Hf2IrSi2 (C2/m)

Hf2IrSi2 was modelled from Hf2CoSi2 (C2/m; itself a constructed crystal) by replacing Co by Ir.

How was it computed?
VASP relaxed the cell in r2SCAN, with PBE PAW potentials (Si, Hf_pv, Ir), a 450 eV cutoff, Gaussian smearing of 0.1 eV. A copy was also relaxed with the machine-learned potential MACE-MPA-0.

Computing times, on virtual CPUs of a shared Intel Xeon server
Method | k-points | One run
r2SCAN (VASP) | 10×10×4 | not given
r2SCAN (GPAW) | 10×10×4 | 10 min on 8 CPUs
TM (VASP) | 10×10×4 | not given
MACE-MPA-0 | n/a | under 1 s on 1 CPU
One run is the wall time to compute the 10-atom cell from scratch, at fixed geometry with those k-points, plus any analysis of its bands, orbitals and charges, which differs between methods.

The density of states is a broadened average over interpolated bands, and can be 20% or more from the value at the Fermi level itself.

Where are the atoms?
{"space_group": "C2/m (No. 12)", "abc_angstrom": [10.022, 3.964, 9.391], "angles": [90, 118.56, 90], "sites": [["Si", "4i", 0.633, 0, 0.0691], ["Si", "4i", 0.5228, 0, 0.3819], ["Ir", "4i", 0.2777, 0, 0.1326], ["Hf", "4i", 0.0106, 0, 0.1838], ["Hf", "4i", 0.1846, 0, 0.6008]]}

What does the calculation predict?
Formation energy (eV/atom): r2SCAN gives −1.003, MACE-MPA-0 gives −0.949
Volume per atom (Å³): r2SCAN gives 16.39, MACE-MPA-0 gives 16.54
Bulk modulus (GPa): MACE-MPA-0 gives 171
Density of states at E_F (states/eV per atom): r2SCAN gives 0.42

It has no band gap in r2SCAN, and the states at the Fermi level are mainly Hf d and Ir d.

What is known of its stability?
At 0 K, MACE-MPA-0 finds no imaginary vibration in a supercell of 40 atoms.